Relaxed structures: Cu3Au(111) on KCl(001) (rock salt structure)

The metal film is strained to fit the substrate, and the learned potential PET-MAD placed it. DFT then relaxed the substrate's upper half and the film's two nearest planes, with the rest of the film rigid.

The interface (20 Au, 18 Cl, 60 Cu and 18 K atoms), relaxed in r2SCAN+rVV10:
116
Lattice="-8.8178 0 0 -4.4089 -13.2268 0 0 0 26.9052" pbc="T T F"
K -11.021 -11.022 5.518
K -6.612 -11.022 5.518
Cl -8.818 -8.818 5.5
Cl -4.409 -8.818 5.5
K -11.021 -6.613 5.518
K -6.612 -6.613 5.518
Cl -8.818 -4.409 5.5
Cl -4.409 -4.409 5.5
K -6.612 -2.204 5.518
K -2.203 -2.204 5.518
Cl -4.409 0 5.5
Cl 0 0 5.5
Cl -11.022 -11.022 8.635
Cl -6.613 -11.022 8.635
K -8.818 -8.818 8.635
K -4.409 -8.818 8.635
Cl -6.613 -6.613 8.635
Cl -2.204 -6.613 8.635
K -8.818 -4.409 8.635
K -4.409 -4.409 8.635
Cl -6.613 -2.204 8.635
Cl -2.204 -2.204 8.635
K -4.409 0 8.635
K 0 0 8.635
Cl -8.797 -13.215 11.724
K -6.606 -11.033 11.682
K -6.59 -6.647 11.737
K -2.193 -2.158 11.711
Cl -4.408 -13.22 11.796
K -11.007 -11.034 11.756
Cl -8.796 -8.84 11.772
Cl -4.401 -8.833 11.842
K -11.011 -6.637 11.757
K -6.593 -2.161 11.763
Cl -4.379 -4.375 11.92
Cl -8.793 -4.411 12.023
Cu -8.622 -4.198 14.675
Cu -4.208 -4.216 14.721
Cu -8.606 -9.466 14.828
Cu -4.2 -9.506 14.794
Cu -8.6 -12.168 14.876
Cu -4.193 -12.109 14.855
Au -6.413 -10.814 14.891
Au -10.822 -8.167 14.863
Cu -8.592 -6.893 14.925
Cu -4.185 -6.806 14.927
Au -6.416 -5.528 14.884
Au -2.008 -2.876 14.891
Cu -8.595 -1.593 14.905
Cu -4.187 -1.514 14.912
Au -6.413 -0.233 14.85
Cu -10.871 -10.814 15.008
Cu -6.446 -8.172 14.973
Cu -2.051 -5.524 14.988
Cu -6.464 -2.881 14.999
Cu -2.033 -0.232 14.96
Cu -4.836 -10.809 17.011
Cu -9.263 -8.168 17.038
Au -9.264 -5.5 17.041
Cu -4.847 -5.514 17.03
Cu -9.248 -2.882 17.019
Au -4.855 -2.892 17.046
Cu -4.859 -0.23 17.043
Cu -11.47 -12.151 17.079
Cu -7.07 -12.135 17.074
Au -9.266 -10.806 17.054
Cu -11.476 -9.479 17.073
Cu -7.069 -9.491 17.077
Au -4.86 -8.176 17.058
Cu -2.651 -6.856 17.081
Cu -7.065 -6.835 17.082
Cu -7.071 -4.201 17.069
Cu -2.663 -4.2 17.068
Cu -2.658 -1.558 17.081
Cu -7.061 -1.539 17.076
Au -0.454 -0.226 17.059
Cu -9.997 -12.134 19.216
Cu -5.588 -12.134 19.216
Au -12.201 -10.812 19.216
Cu -7.792 -10.812 19.216
Cu -9.997 -9.489 19.216
Cu -5.588 -9.489 19.216
Au -7.792 -8.166 19.216
Cu -3.383 -8.166 19.216
Cu -9.997 -6.843 19.216
Cu -5.588 -6.843 19.216
Cu -7.792 -5.521 19.216
Au -3.383 -5.521 19.216
Cu -9.997 -4.198 19.216
Cu -5.588 -4.198 19.216
Au -7.792 -2.875 19.216
Cu -3.383 -2.875 19.216
Cu -5.588 -1.553 19.216
Cu -1.179 -1.553 19.216
Cu -7.792 -0.23 19.216
Au -3.383 -0.23 19.216
Cu -8.527 -12.134 21.361
Cu -4.118 -12.134 21.361
Cu -10.732 -10.812 21.361
Au -6.323 -10.812 21.361
Cu -8.527 -9.489 21.361
Cu -4.118 -9.489 21.361
Au -10.732 -8.166 21.361
Cu -6.323 -8.166 21.361
Cu -8.527 -6.843 21.361
Cu -4.118 -6.843 21.361
Au -6.323 -5.521 21.361
Cu -1.914 -5.521 21.361
Cu -8.527 -4.198 21.361
Cu -4.118 -4.198 21.361
Cu -6.323 -2.875 21.361
Au -1.914 -2.875 21.361
Cu -8.527 -1.553 21.361
Cu -4.118 -1.553 21.361
Au -6.323 -0.23 21.361
Cu -1.914 -0.23 21.361

The substrate's slab alone (18 Cl and 18 K atoms), relaxed in r2SCAN+rVV10:
36
Lattice="-8.8178 0 0 -4.4089 -13.2268 0 0 0 26.9052" pbc="T T F"
K -11.021 -11.022 5.518
K -6.612 -11.022 5.518
Cl -8.818 -8.818 5.5
Cl -4.409 -8.818 5.5
K -11.021 -6.613 5.518
K -6.612 -6.613 5.518
Cl -8.818 -4.409 5.5
Cl -4.409 -4.409 5.5
K -6.612 -2.204 5.518
K -2.203 -2.204 5.518
Cl -4.409 0 5.5
Cl 0 0 5.5
Cl -11.022 -11.022 8.635
Cl -6.613 -11.022 8.635
K -8.818 -8.818 8.635
K -4.409 -8.818 8.635
Cl -6.613 -6.613 8.635
Cl -2.204 -6.613 8.635
K -8.818 -4.409 8.635
K -4.409 -4.409 8.635
Cl -6.613 -2.204 8.635
Cl -2.204 -2.204 8.635
K -4.409 0 8.635
K 0 0 8.635
K -11.023 -11.023 11.749
K -6.614 -11.023 11.749
K -6.614 -6.614 11.749
K -2.205 -6.614 11.749
K -6.614 -2.205 11.749
K -2.205 -2.205 11.749
Cl -8.818 -8.817 11.773
Cl -4.409 -8.817 11.773
Cl -8.818 -4.409 11.773
Cl -4.409 -4.409 11.773
Cl -4.409 0 11.773
Cl 0 0 11.773

The strained film alone (20 Au and 60 Cu atoms), relaxed in r2SCAN+rVV10:
80
Lattice="-8.8178 0 0 -4.4089 -13.2268 0 0 0 26.9052" pbc="T T F"
Cu -8.546 -12.164 14.043
Cu -4.138 -12.084 14.046
Cu -10.796 -10.802 14.05
Au -6.365 -10.802 13.959
Cu -4.138 -9.519 14.043
Cu -8.547 -9.438 14.046
Au -10.774 -8.156 13.959
Cu -6.387 -8.157 14.05
Cu -8.546 -6.873 14.043
Cu -4.138 -6.793 14.046
Au -6.365 -5.511 13.959
Cu -1.978 -5.511 14.05
Cu -4.138 -4.228 14.043
Cu -8.547 -4.148 14.046
Cu -6.387 -2.866 14.05
Au -1.956 -2.866 13.959
Cu -8.546 -1.583 14.043
Cu -4.138 -1.502 14.046
Au -6.365 -0.22 13.959
Cu -1.978 -0.221 14.05
Cu -11.468 -12.127 16.177
Cu -7.059 -12.12 16.175
Au -9.265 -10.8 16.188
Cu -4.862 -10.799 16.171
Cu -11.468 -9.475 16.175
Cu -7.059 -9.482 16.177
Cu -9.271 -8.154 16.171
Au -4.856 -8.155 16.188
Cu -7.059 -6.829 16.175
Cu -2.65 -6.836 16.177
Au -9.265 -5.509 16.188
Cu -4.862 -5.509 16.171
Cu -7.059 -4.191 16.177
Cu -2.65 -4.184 16.175
Cu -9.271 -2.863 16.171
Au -4.856 -2.864 16.188
Cu -7.059 -1.538 16.175
Cu -2.65 -1.546 16.177
Cu -4.862 -0.218 16.171
Au -0.448 -0.218 16.188
Cu -9.987 -12.123 18.334
Cu -5.578 -12.123 18.334
Au -12.191 -10.8 18.334
Cu -7.782 -10.8 18.334
Cu -9.987 -9.477 18.334
Cu -5.578 -9.477 18.334
Au -7.782 -8.155 18.334
Cu -3.374 -8.155 18.334
Cu -9.987 -6.832 18.334
Cu -5.578 -6.832 18.334
Cu -7.782 -5.509 18.334
Au -3.374 -5.509 18.334
Cu -9.987 -4.187 18.334
Cu -5.578 -4.187 18.334
Au -7.782 -2.864 18.334
Cu -3.373 -2.864 18.334
Cu -5.578 -1.541 18.334
Cu -1.169 -1.541 18.334
Cu -7.782 -0.219 18.334
Au -3.373 -0.219 18.334
Cu -8.517 -12.123 20.479
Cu -4.108 -12.123 20.479
Cu -10.722 -10.8 20.479
Au -6.313 -10.8 20.479
Cu -8.517 -9.477 20.479
Cu -4.108 -9.477 20.479
Au -10.722 -8.155 20.479
Cu -6.313 -8.155 20.479
Cu -8.517 -6.832 20.479
Cu -4.108 -6.832 20.479
Au -6.313 -5.509 20.479
Cu -1.904 -5.509 20.479
Cu -8.517 -4.187 20.479
Cu -4.108 -4.187 20.479
Cu -6.313 -2.864 20.479
Au -1.904 -2.864 20.479
Cu -8.517 -1.541 20.479
Cu -4.108 -1.541 20.479
Au -6.313 -0.219 20.479
Cu -1.904 -0.219 20.479
